Relaxed structures from a DFT study of these cases:
- MoCl5 adsorbed on a full inhibitor layer of butylphosphonic acid (bound by BuPO3H2 + OH* → PC4H10O3* + H2O; 3.4 per nm²) on amorphous TiO2 with 4.1 OH per nm²
- the reaction [C4H9O3P]H* + MoCl5 → [C4H9O3P]MoCl4* + HCl at a full inhibitor layer of butylphosphonic acid (bound by BuPO3H2 + OH* → PC4H10O3* + H2O; 3.4 per nm²) on amorphous TiO2 with 4.1 OH per nm²
- the reaction MoCl5 → MoCl4* + Cl* at a full inhibitor layer of butylphosphonic acid (bound by BuPO3H2 + OH* → PC4H10O3* + H2O; 3.4 per nm²) on amorphous TiO2 with 4.1 OH per nm²
- the reaction O-H* + MoCl5 → O-MoCl4* + HCl at a full inhibitor layer of butylphosphonic acid (bound by BuPO3H2 + OH* → PC4H10O3* + H2O; 3.4 per nm²) on amorphous TiO2 with 4.1 OH per nm²
- MoCl5 adsorbed on a full inhibitor layer of butylphosphonic acid (bound by BuPO3H2 + OH* → PC4H10O3* + H2O; 3.4 per nm²), less one molecule per cell, on amorphous TiO2 with 4.1 OH per nm²
- the reaction [C4H9O3P]H* + MoCl5 → [C4H9O3P]MoCl4* + HCl at a full inhibitor layer of butylphosphonic acid (bound by BuPO3H2 + OH* → PC4H10O3* + H2O; 3.4 per nm²), less one molecule per cell, on amorphous TiO2 with 4.1 OH per nm²
- the reaction MoCl5 → MoCl4* + Cl* at a full inhibitor layer of butylphosphonic acid (bound by BuPO3H2 + OH* → PC4H10O3* + H2O; 3.4 per nm²), less one molecule per cell, on amorphous TiO2 with 4.1 OH per nm²
- the reaction O-H* + MoCl5 → O-MoCl4* + HCl at a full inhibitor layer of butylphosphonic acid (bound by BuPO3H2 + OH* → PC4H10O3* + H2O; 3.4 per nm²), less one molecule per cell, on amorphous TiO2 with 4.1 OH per nm²

They can include metastable forms and reference structures, such as a clean host or a free molecule. Learned potentials proposed many of the starting structures, and made any amorphous part.

A slab (C20H51O85P5Ti36), relaxed in r2SCAN+rVV10 with the first 47 atoms held:
197
Lattice="13 0 0 -6.5 11.2583 0 0 0 30" pbc="T T F"
O 7.145 3.862 6
O -3.152 5.491 6.403
O 4.19 3.112 6.476
O 3.922 0.177 6.751
Ti 8.773 4.061 6.781
O -2.293 8.465 6.923
O 9.6 2.466 7.042
Ti 5.65 3.967 7.07
Ti -2.344 6.75 7.475
Ti 3.905 1.723 7.724
O 5.365 5.664 7.66
Ti -2.189 10.043 7.885
O -0.652 6.258 7.987
Ti 9.406 1.253 8.396
O 8.118 4.448 8.43
O 4.618 8.38 8.356
O 4.009 11.092 8.418
O 5.609 2.754 8.466
O 7.615 0.843 8.588
O 2.293 1.978 8.579
O -0.467 9.516 8.633
O -3.709 9.711 8.83
Ti 5.281 6.845 9.042
O 4.681 0.531 9.054
O -3.212 6.684 9.059
O 7.301 7.459 9.077
O 1.489 4.777 9.332
O 6.505 10.214 9.357
Ti 4.756 9.804 9.48
Ti 6.247 1.338 9.596
Ti 8.244 5.801 9.605
Ti 0.101 5.889 9.558
Ti -5.105 9.102 9.731
O 9.809 2.031 9.945
O 3.756 6.204 9.909
Ti 1.299 1.832 10.098
Ti 0.307 9.35 10.187
O 2.165 9.78 10.227
O -0.526 1.768 10.281
O 6.402 5.481 10.282
O 0.693 7.411 10.531
Ti 2.87 4.807 10.566
O -1.097 5.112 10.661
O 4.293 3.589 10.766
O 5.373 8.192 10.752
O -0.17 11.157 10.923
O 1.778 0.325 10.963
O 6.788 2.575 11.105
O 8.886 5.014 11.14
Ti 10.99 1.415 11.198
O 1.821 3.084 11.339
O 4.374 10.718 11.26
Ti 5.818 4.259 11.438
O -4.447 8.81 11.447
O -1.355 8.969 11.351
Ti -2.46 4.947 11.816
Ti 2.666 10.115 11.914
O 10.708 3.059 12.126
O 2 5.538 12.105
O 8.813 0.697 12.183
O 4.72 5.646 12.309
Ti 1.527 7.308 12.279
O 3.132 8.186 12.347
Ti -2.888 8.578 12.289
Ti 5.087 7.581 12.404
O 0.948 9.317 12.42
O -2.534 6.769 12.471
Ti 2.201 0.092 12.744
Ti 7.481 1.8 12.688
Ti -0.696 10.34 12.745
O -2.668 10.509 12.852
O 6.828 7.13 12.955
O 11.921 1.178 13.096
Ti 1.964 3.393 13.21
O 6.255 0.732 13.422
O 6.321 4.002 13.363
O 5.459 9.143 13.462
O 2.309 1.656 13.589
O -2.107 4.801 13.746
O -5.509 10.441 13.716
Ti -1.367 3.035 13.804
O 0.413 6.845 13.77
O 0.345 3.697 13.885
H 0.333 5.89 13.95
O -3.777 8.213 14.032
Ti 7.344 8.502 13.983
O 8.395 2.618 14.116
Ti 4.794 5.065 14.122
Ti 5.28 10.887 14.1
O 3.291 4.105 14.232
O -0.878 9.215 14.254
Ti -2.992 6.428 14.37
O 3.479 10.769 14.387
O 4.376 6.845 14.45
O 8.554 5.473 14.936
Ti 7.362 4.114 15.114
H 4.679 0.145 15.291
O 10.903 2.491 15.318
O 1.581 8.722 15.29
Ti -0.183 7.992 15.398
O -1.792 6.978 15.524
O 5.941 5.263 15.637
Ti 9.202 1.904 15.72
O 6.048 2.62 15.662
O 6.796 8.058 15.66
H 2.148 0.048 15.851
O 7.635 0.628 15.927
O 5.813 11.217 15.854
Ti 5.226 7.281 16.042
Ti 2.748 9.82 15.997
O 4.16 8.775 16.296
C 4.891 0.306 16.35
P 6.332 1.332 16.404
O 0.625 6.104 16.452
H 3.52 1.957 16.595
O 8.449 3.242 16.554
H -2.17 4.804 16.579
H -1.377 10.59 16.779
C 2.428 0.127 16.905
O 10.095 0.484 16.892
O 0.604 3.627 16.91
H 2.257 6.079 16.856
C 3.692 0.969 17.035
O 3.248 5.981 17.009
H -3.202 9.382 17
P 11.648 0.423 17.208
H 0.039 2.811 17.202
O -0.325 8.698 17.202
H 1.611 0.674 17.387
P 0.073 5.008 17.363
H 8.722 5.997 17.5
H -4.894 9.453 17.455
C -3.949 9.995 17.514
C -1.7 4.875 17.559
O -0.789 1.704 17.72
O 1.913 9.739 17.756
O 5.31 6.797 17.932
H 5.914 9.557 17.939
O 6.523 1.669 17.955
H 7.219 2.342 18.042
H -1.831 3.892 18.027
H -2.086 6.953 18.046
H 3.92 1.122 18.094
H 5.014 3.993 18.201
P 0.67 9.046 18.342
C -2.339 5.958 18.427
P 4.022 6.099 18.386
C 5.376 10.37 18.428
C 9.145 5.812 18.493
H -3.66 10.055 18.568
H 8.895 4.774 18.738
H 4.389 9.972 18.678
H 2.771 3.218 18.824
O 0.645 5.247 18.813
C 4.493 4.505 19.018
H 0.672 6.219 19.027
H -0.983 10.654 18.982
O 1.067 7.799 19.133
H 2.308 7.374 19.277
H -4.236 7.792 19.286
H -1.923 5.884 19.438
H -5.881 11.155 19.423
H 7.424 6.667 19.493
C 8.511 6.752 19.507
O 3.262 6.87 19.454
C -0.106 10.225 19.474
C 3.399 3.624 19.623
H 0.618 11.036 19.56
C 6.122 10.795 19.691
H 5.253 4.742 19.774
H 4.8 2.005 19.858
H 2.519 0.986 20.024
H 6.651 8.762 20.121
H 12.115 0.379 20.171
H -1.596 7.982 20.197
H 2.738 4.222 20.255
C 4.015 2.493 20.444
H 8.861 6.534 20.519
H -2.569 9.414 20.451
C 6.241 9.622 20.659
C 2.987 1.464 20.889
C -1.736 8.835 20.867
C -0.483 9.697 20.859
H 5.239 9.322 20.987
H 4.515 2.925 21.319
H 0.355 9.136 21.282
H 3.443 0.68 21.498
H 2.188 1.923 21.476
H -4.861 10.168 21.548
H -0.642 10.562 21.513
C 7.118 9.937 21.862
H -3.01 7.753 22.256
C -2.096 8.349 22.262
H 6.741 10.801 22.414
H 7.167 9.093 22.553
H -1.296 7.734 22.681
H -2.256 9.192 22.94

A slab (C20Cl5H51MoO85P5Ti36, net moment 1 μB), relaxed in r2SCAN+rVV10 with the first 47 atoms held:
203
Lattice="13 0 0 -6.5 11.2583 0 0 0 30" pbc="T T F"
O 7.145 3.862 6
O -3.152 5.491 6.403
O 4.19 3.112 6.476
O 3.922 0.177 6.751
Ti 8.773 4.061 6.781
O -2.293 8.465 6.923
O 9.6 2.466 7.042
Ti 5.65 3.967 7.069
Ti -2.344 6.75 7.476
Ti 3.905 1.723 7.724
O 5.365 5.664 7.66
Ti -2.189 10.043 7.885
O -0.652 6.258 7.987
Ti 9.406 1.253 8.396
O 8.118 4.448 8.43
O 4.618 8.38 8.356
O 4.009 11.092 8.418
O 5.609 2.754 8.466
O 7.615 0.843 8.588
O 2.293 1.978 8.579
O -0.467 9.516 8.633
O -3.709 9.711 8.83
Ti 5.281 6.845 9.042
O 4.681 0.531 9.054
O -3.212 6.684 9.059
O 7.301 7.459 9.077
O 1.489 4.777 9.332
O 6.505 10.214 9.357
Ti 4.756 9.804 9.48
Ti 6.247 1.338 9.596
Ti 8.244 5.801 9.605
Ti 0.101 5.889 9.558
Ti -5.105 9.102 9.731
O 9.809 2.031 9.945
O 3.756 6.204 9.909
Ti 1.299 1.832 10.098
Ti 0.307 9.35 10.187
O 2.165 9.78 10.227
O -0.526 1.768 10.281
O 6.402 5.481 10.282
O 0.693 7.411 10.531
Ti 2.87 4.807 10.566
O -1.097 5.112 10.661
O 4.293 3.589 10.766
O 5.373 8.192 10.752
O -0.17 11.157 10.923
O 1.778 0.325 10.963
O 6.783 2.58 11.112
O 8.899 5.011 11.141
Ti 10.999 1.411 11.199
O 4.364 10.722 11.245
O 1.836 3.085 11.322
Ti 5.816 4.261 11.442
O -4.428 8.806 11.44
O -1.363 8.959 11.356
Ti -2.454 4.953 11.828
Ti 2.656 10.118 11.893
O 10.754 3.062 12.137
O 2.029 5.539 12.106
O 8.814 0.691 12.204
O 4.763 5.682 12.323
Ti 1.533 7.31 12.274
Ti -2.889 8.568 12.311
Ti 5.08 7.635 12.429
O 3.131 8.204 12.353
O 0.949 9.309 12.411
O -2.531 6.754 12.514
Ti 2.193 0.079 12.744
Ti 7.462 1.791 12.702
Ti -0.703 10.308 12.769
O -2.685 10.496 12.859
O 6.807 7.214 12.987
O 11.971 1.16 13.072
Ti 2.016 3.383 13.187
O 6.255 0.716 13.434
O 6.318 3.961 13.385
O 5.37 9.222 13.533
O 2.355 1.646 13.568
Ti -1.322 3.076 13.803
O 0.396 3.693 13.831
O -2.108 4.777 13.779
O 0.445 6.851 13.766
O -5.536 10.463 13.75
H 0.423 5.903 13.988
Ti 4.781 5.122 14.138
O -3.807 8.202 14.058
Ti 7.331 8.54 14.067
O 8.388 2.526 14.176
O 3.308 4.116 14.233
O -0.891 9.168 14.217
Ti 5.331 10.953 14.176
Ti -3.013 6.414 14.409
O 4.368 6.872 14.491
O 3.435 11.017 14.595
O 8.527 5.428 14.9
Ti 7.308 4.094 15.097
H 4.645 0.357 15.163
O 10.941 2.257 15.207
O 1.576 8.785 15.347
Ti -0.161 7.969 15.43
Ti 9.353 1.499 15.488
O -1.811 6.972 15.546
O 5.948 5.234 15.634
O 6.756 8.067 15.708
O 6.229 2.584 15.859
H -4.286 11.095 15.88
O 5.844 11.193 15.934
O 7.672 0.495 15.978
Ti 5.185 7.294 16.145
C 4.879 0.302 16.225
Ti 2.709 9.834 16.179
O 0.585 6.227 16.373
O 4.133 8.787 16.397
P 6.38 1.209 16.498
O -0.529 3.996 16.528
H -1.425 10.52 16.48
H 3.477 1.866 16.716
H 2.501 5.974 16.908
C -4.023 11.222 16.936
O 10.145 0.434 17.016
H -0.667 3.079 17.03
Cl 8.81 3.318 16.986
O 3.473 5.882 16.998
C 3.713 0.852 17.052
O -0.344 8.747 17.182
H -3.054 9.275 17.157
P 11.707 0.461 17.302
P -0.098 5.243 17.329
H 1.638 0.501 17.387
H -4.772 9.267 17.516
C -3.862 9.862 17.604
O -0.778 1.806 17.677
H -2.369 5.435 17.898
O 1.864 9.74 17.903
O 5.417 6.806 17.983
H -1.551 6.976 18.014
H 4.003 0.921 18.103
O 6.468 1.304 18.053
H 5.994 9.627 18.078
H 5.317 4.014 18.202
O 0.995 4.682 18.329
C -1.467 5.923 18.279
P 0.636 8.939 18.375
H 7.356 1.34 18.488
P 4.172 6.018 18.47
C 5.522 10.483 18.566
H 2.932 3.258 18.687
H -3.642 9.977 18.67
O 1.075 7.544 18.861
H 4.543 10.14 18.917
C 4.725 4.424 19.028
H 2.086 7.304 19.113
H 1.06 5.169 19.163
H 0.834 0.075 19.388
O 3.278 6.738 19.423
C 3.656 3.427 19.488
H -1.304 9.548 19.527
O 8.62 1.149 19.575
H 4.178 2.48 19.649
H -0.105 10.823 19.621
C -0.241 9.744 19.708
C 6.368 10.963 19.745
H 5.44 4.626 19.836
C -1.399 5.759 19.802
H -3.373 6.575 20.045
H -1.625 4.729 20.082
H 12.378 0.548 20.237
H -0.398 5.99 20.183
H 7.004 8.961 20.22
H 1.119 2.67 20.329
Cl 8.332 4.262 20.272
H -2.083 7.742 20.26
C -2.38 6.711 20.482
H 2.477 4.785 20.702
C 6.586 9.83 20.743
C 2.928 3.79 20.777
Mo 8.599 2.045 20.998
C 1.867 2.753 21.122
H 0.141 8.156 21.127
C 0.168 9.248 21.102
H 5.615 9.512 21.138
H 2.32 1.767 21.253
H 1.2 9.548 21.311
Cl 10.821 2.594 21.463
H -4.5 10.492 21.518
Cl 6.332 2.201 21.576
H 3.661 3.866 21.587
C -5.498 10.238 21.887
H 1.346 3.001 22.048
C -2.439 6.495 21.984
H -1.783 9.492 21.961
H -0.735 10.893 22.15
H -2.799 5.491 22.211
C -0.754 9.801 22.183
H -1.449 6.604 22.435
H -5.891 11.112 22.409
H -3.105 7.214 22.464
H -5.39 9.433 22.616
Cl 8.799 0.514 22.734
H -0.371 8.235 23.642
C -0.359 9.325 23.573
H 0.644 9.669 23.826
H -1.044 9.713 24.329

A slab (C20Cl4H50MoO85P5Ti36, net moment 1 μB), relaxed in r2SCAN+rVV10 with the first 47 atoms held:
201
Lattice="13 0 0 -6.5 11.2583 0 0 0 30" pbc="T T F"
O 7.145 3.862 6
O -3.152 5.491 6.403
O 4.19 3.112 6.476
O 3.922 0.177 6.751
Ti 8.773 4.061 6.781
O -2.293 8.465 6.923
O 9.6 2.466 7.042
Ti 5.65 3.967 7.069
Ti -2.344 6.75 7.476
Ti 3.905 1.723 7.724
O 5.365 5.664 7.66
Ti -2.189 10.043 7.885
O -0.652 6.258 7.987
Ti 9.406 1.253 8.396
O 8.118 4.448 8.43
O 4.618 8.38 8.356
O 4.009 11.092 8.418
O 5.609 2.754 8.466
O 7.615 0.843 8.588
O 2.293 1.978 8.579
O -0.467 9.516 8.633
O -3.709 9.711 8.83
Ti 5.281 6.845 9.042
O 4.681 0.531 9.054
O -3.212 6.684 9.059
O 7.301 7.459 9.077
O 1.489 4.777 9.332
O 6.505 10.214 9.357
Ti 4.756 9.804 9.48
Ti 6.247 1.338 9.596
Ti 8.244 5.801 9.605
Ti 0.101 5.889 9.558
Ti -5.105 9.102 9.731
O 9.809 2.031 9.945
O 3.756 6.204 9.909
Ti 1.299 1.832 10.098
Ti 0.307 9.35 10.187
O 2.165 9.78 10.227
O -0.526 1.768 10.281
O 6.402 5.481 10.282
O 0.693 7.411 10.531
Ti 2.87 4.807 10.566
O -1.097 5.112 10.661
O 4.293 3.589 10.766
O 5.373 8.192 10.752
O -0.17 11.157 10.923
O 1.778 0.325 10.963
O 6.784 2.576 11.112
O 8.884 5.011 11.14
Ti 10.989 1.415 11.199
O 1.833 3.082 11.335
O -1.365 8.969 11.35
O 4.375 10.716 11.261
Ti 5.818 4.257 11.442
O -4.45 8.81 11.444
Ti -2.463 4.955 11.818
Ti 2.661 10.12 11.913
O 10.707 3.063 12.121
O 2.014 5.536 12.106
O 8.814 0.698 12.187
O 4.721 5.651 12.331
Ti 1.529 7.307 12.266
Ti -2.895 8.582 12.295
Ti 5.072 7.584 12.394
O 3.138 8.186 12.353
O 0.952 9.308 12.411
O -2.555 6.77 12.476
Ti 2.183 0.08 12.745
Ti 7.468 1.789 12.696
Ti -0.701 10.308 12.766
O -2.685 10.509 12.861
O 6.805 7.123 12.977
O 11.917 1.175 13.098
Ti 1.968 3.387 13.203
O 6.257 0.711 13.434
O 6.307 3.977 13.377
O 5.428 9.124 13.486
O 2.278 1.647 13.59
O 0.376 6.837 13.711
O -5.543 10.43 13.707
Ti -1.37 3.045 13.792
O 0.337 3.717 13.826
O -2.128 4.802 13.753
H 0.356 5.885 13.923
O -3.815 8.213 14.03
Ti 7.316 8.491 14.006
O 8.387 2.612 14.123
Ti 4.795 5.044 14.134
Ti 5.285 10.883 14.1
O 3.3 4.079 14.247
O -0.893 9.164 14.217
Ti -3.031 6.428 14.372
O 3.484 10.775 14.402
O 4.327 6.809 14.532
O 8.522 5.463 14.948
Ti 7.355 4.088 15.139
H 4.746 0.033 15.288
O 10.916 2.488 15.311
O 1.555 8.75 15.27
Ti -0.184 7.909 15.396
O -1.876 7.028 15.533
Ti 9.22 1.903 15.717
O 6.063 2.576 15.715
O 5.921 5.226 15.663
O 6.774 8.043 15.693
H -4.269 11.171 15.777
O 7.674 0.596 15.9
O 5.812 11.149 15.875
Ti 2.72 9.83 15.984
Ti 5.201 7.276 16.072
O 0.491 6.099 16.224
C 4.937 0.227 16.344
O 4.109 8.734 16.334
P 6.367 1.267 16.411
H 3.551 1.875 16.514
O 8.462 3.23 16.565
H -2.202 4.781 16.6
O 0.616 3.63 16.707
C 2.463 0.045 16.837
H -1.332 10.526 16.806
O 10.117 0.514 16.908
C 3.716 0.899 16.981
H 0.075 2.819 17.043
H -3.129 9.332 17.089
P 11.669 0.442 17.2
P 0.093 5.006 17.197
O -0.277 8.61 17.196
H 1.622 0.605 17.258
H -4.848 9.376 17.418
C -1.656 4.85 17.541
H 8.872 6.121 17.481
C -3.924 9.949 17.518
O -0.722 1.728 17.646
H 3.094 4.656 17.678
O 1.886 9.823 17.746
H 4.658 3.897 17.927
O 5.11 6.692 17.925
H 3.91 1.074 18.044
O 6.56 1.54 17.975
H -1.766 3.875 18.027
H 7.234 2.226 18.105
H -1.891 6.941 18.059
P 0.751 8.954 18.309
H 4.683 9.657 18.315
C 3.823 4.38 18.449
C -2.211 5.964 18.43
C 9.268 5.942 18.486
H 6.376 10.101 18.471
C 5.353 10.491 18.516
O 0.773 5.256 18.587
H -3.712 10.074 18.586
H 8.919 4.943 18.774
H 0.88 6.241 18.775
H 2.505 2.778 18.931
O 1.297 7.693 18.966
H -0.8 10.605 18.998
P 4.446 5.934 19.063
H -3.867 7.971 19.221
H -1.798 5.855 19.439
C 8.72 6.986 19.443
H 7.635 7.059 19.362
H 2.551 7.233 19.37
C 3.176 3.447 19.48
C -0.147 9.913 19.534
H 4.831 2.075 19.603
H 10.789 0.624 19.805
O 3.398 6.777 19.809
H 7.831 0.159 19.946
H 0.221 1.232 19.885
C 5.071 11.119 19.89
H 2.528 4.021 20.147
H -0.792 9.203 20.063
O 5.532 5.612 20.151
C 4.167 2.613 20.285
C -0.194 0.466 20.546
H 8.978 6.75 20.48
H 4.656 10.347 20.546
C 0.739 10.691 20.511
H 2.827 0.945 20.63
H -5.928 10.944 20.638
H 2.427 9.369 20.731
H 4.819 3.263 20.873
H 6.581 0.013 21.167
C 3.458 1.63 21.204
C 1.668 9.836 21.367
Cl 6.1 8.209 21.461
H 4.167 1.032 21.78
H 11.768 1.862 21.837
H 1.103 9.012 21.816
C -0.496 1.057 21.915
H 2.809 2.153 21.912
Cl 7.498 4.524 21.914
H 9.395 0.241 22.026
Mo 5.877 6.069 22.032
H 0.4 1.469 22.38
C 2.344 10.658 22.455
H 12.095 0.3 22.59
Cl 3.913 5.277 22.68
H 3.052 10.06 23.032
H 1.609 11.067 23.152
Cl 6.495 6.56 24.187

A slab (C16Cl5H42MoO83P4Ti36, net moment 1 μB), relaxed in r2SCAN+rVV10 with the first 47 atoms held:
187
Lattice="13 0 0 -6.5 11.2583 0 0 0 30" pbc="T T F"
O 7.145 3.862 6
O -3.152 5.491 6.403
O 4.19 3.112 6.476
O 3.922 0.177 6.751
Ti 8.773 4.061 6.781
O -2.293 8.465 6.923
O 9.6 2.466 7.042
Ti 5.65 3.967 7.069
Ti -2.344 6.75 7.475
Ti 3.905 1.723 7.724
O 5.365 5.664 7.66
Ti -2.189 10.043 7.885
O -0.652 6.258 7.987
Ti 9.406 1.253 8.396
O 8.118 4.448 8.43
O 4.618 8.38 8.356
O 4.009 11.092 8.418
O 5.609 2.754 8.466
O 7.615 0.843 8.588
O 2.293 1.978 8.579
O -0.467 9.516 8.633
O -3.709 9.711 8.83
Ti 5.281 6.845 9.042
O 4.681 0.531 9.054
O -3.212 6.684 9.059
O 7.301 7.459 9.077
O 1.489 4.777 9.332
O 6.505 10.214 9.357
Ti 4.756 9.804 9.48
Ti 6.247 1.338 9.596
Ti 8.244 5.801 9.605
Ti 0.101 5.889 9.558
Ti -5.105 9.102 9.731
O 9.809 2.031 9.945
O 3.756 6.204 9.909
Ti 1.299 1.832 10.098
Ti 0.307 9.35 10.187
O 2.165 9.78 10.227
O -0.526 1.768 10.281
O 6.402 5.481 10.282
O 0.693 7.411 10.531
Ti 2.87 4.807 10.566
O -1.097 5.112 10.661
O 4.293 3.589 10.766
O 5.373 8.192 10.752
O -0.17 11.157 10.923
O 1.778 0.325 10.963
O 6.782 2.572 11.087
Ti 10.99 1.417 11.199
O 8.883 5.027 11.151
O 1.831 3.086 11.321
O -1.365 8.976 11.337
O 4.382 10.725 11.256
Ti 5.805 4.26 11.438
O -4.468 8.792 11.446
Ti -2.46 4.957 11.814
Ti 2.687 10.1 11.941
O 10.672 3.062 12.14
O 1.981 5.529 12.101
O 8.805 0.686 12.18
O 4.693 5.627 12.314
Ti 1.518 7.306 12.288
Ti -2.905 8.588 12.279
Ti 5.101 7.552 12.394
O 3.136 8.156 12.353
O 0.947 9.32 12.416
O -2.507 6.785 12.462
Ti 7.455 1.77 12.652
Ti -0.724 10.334 12.721
Ti 2.175 0.091 12.756
O -2.687 10.519 12.825
O 6.832 7.051 12.972
O 11.91 1.194 13.096
Ti 1.921 3.407 13.185
O 6.254 3.929 13.353
O 5.523 9.084 13.424
O 6.266 0.699 13.482
O 2.263 1.667 13.577
O -2.131 4.818 13.743
O -5.524 10.422 13.73
Ti -1.437 3.036 13.822
O 0.286 3.691 13.795
O 0.403 6.843 13.782
H 0.268 5.889 13.921
O -3.771 8.219 14.019
Ti 7.322 8.436 14.004
Ti 5.349 10.868 14.044
O 8.296 2.6 14.096
Ti 4.756 5.035 14.13
O 3.237 4.109 14.245
O -0.908 9.213 14.21
O 3.558 10.579 14.184
Ti -2.964 6.463 14.356
O 4.423 6.826 14.494
O 8.547 5.554 14.933
H 7.162 0.29 15.013
Ti 7.418 4.189 15.024
O 1.587 8.699 15.242
O 10.684 2.534 15.282
H 4.223 1.814 15.446
Ti -0.211 8.039 15.401
O -1.786 6.989 15.536
O 7.941 0.291 15.603
O 5.883 4.977 15.643
Ti 9.03 1.883 15.749
O 6.764 8.004 15.671
O 12.289 0.06 15.795
Ti 2.692 9.896 15.857
Ti 5.11 7.398 16.109
H 4.949 0.413 16.239
O 4.188 8.896 16.312
C 4.689 1.468 16.373
H 5.624 2.017 16.515
O 8.068 3.181 16.49
O 0.073 3.893 16.533
O 0.548 6.347 16.612
O 10.074 0.516 16.848
H 2.822 3.455 16.848
O 3.129 6.097 16.913
H 2.122 6.206 16.853
H -0.345 3.006 16.954
P 11.626 0.56 17.136
H -2.39 5.25 17.095
O -0.407 9.001 17.069
H 2.853 1.03 17.387
P -0.051 5.167 17.385
H 5.268 3.944 17.544
C 3.741 1.648 17.553
O -0.883 1.903 17.569
O 1.933 9.794 17.682
H -5.508 10.161 17.661
C 3.27 3.085 17.775
H 8.474 5.347 17.821
O 5.216 6.63 17.907
H 8.433 7.113 17.865
C -1.734 5.272 17.966
H 7.129 1.06 18.111
C 4.406 4.023 18.209
P 3.985 5.758 18.195
P 0.572 9.366 18.197
H 5.086 9.691 18.268
H -2.055 7.362 18.365
C 5.54 10.666 18.438
H 4.204 1.278 18.474
H 2.484 3.097 18.53
H -1.858 4.305 18.474
C 8.405 6.211 18.486
C -5.936 10.581 18.579
H 0.965 0.337 18.68
O 0.844 4.885 18.651
H 9.043 2.636 18.867
C -2.092 6.416 18.913
H 7.427 6.171 18.963
H -1.214 10.676 18.952
O 0.714 8.059 19.064
H -3.466 9.401 19.064
C 6.992 0.769 19.157
H 4.747 3.793 19.224
C -0.158 10.641 19.235
H 5.096 11.082 19.349
H 0.807 5.506 19.405
H 9.036 0.174 19.464
C -3.479 6.218 19.52
O 3.251 6.154 19.474
H 6.289 1.493 19.585
H -1.351 6.485 19.714
H 7.183 8.715 19.65
H 1.387 8.148 19.775
C -5.486 9.751 19.774
C 8.317 0.869 19.906
C 8.878 2.285 19.889
C -3.974 9.811 19.943
H 9.509 5.279 20.086
H -3.642 10.846 20.067
H -3.659 7.013 20.247
H -0.126 10.268 20.264
H 9.831 2.342 20.419
H 8.187 2.987 20.364
H 7.024 10.122 20.68
H -3.639 9.25 20.817
H 8.166 0.545 20.941
Cl 3.131 8.685 20.994
Cl 5.695 6.583 21.178
Cl 1.051 6.145 21.506
Mo 3.416 6.37 21.472
Cl 3.625 4.069 21.643
Cl 3.485 6.717 23.684
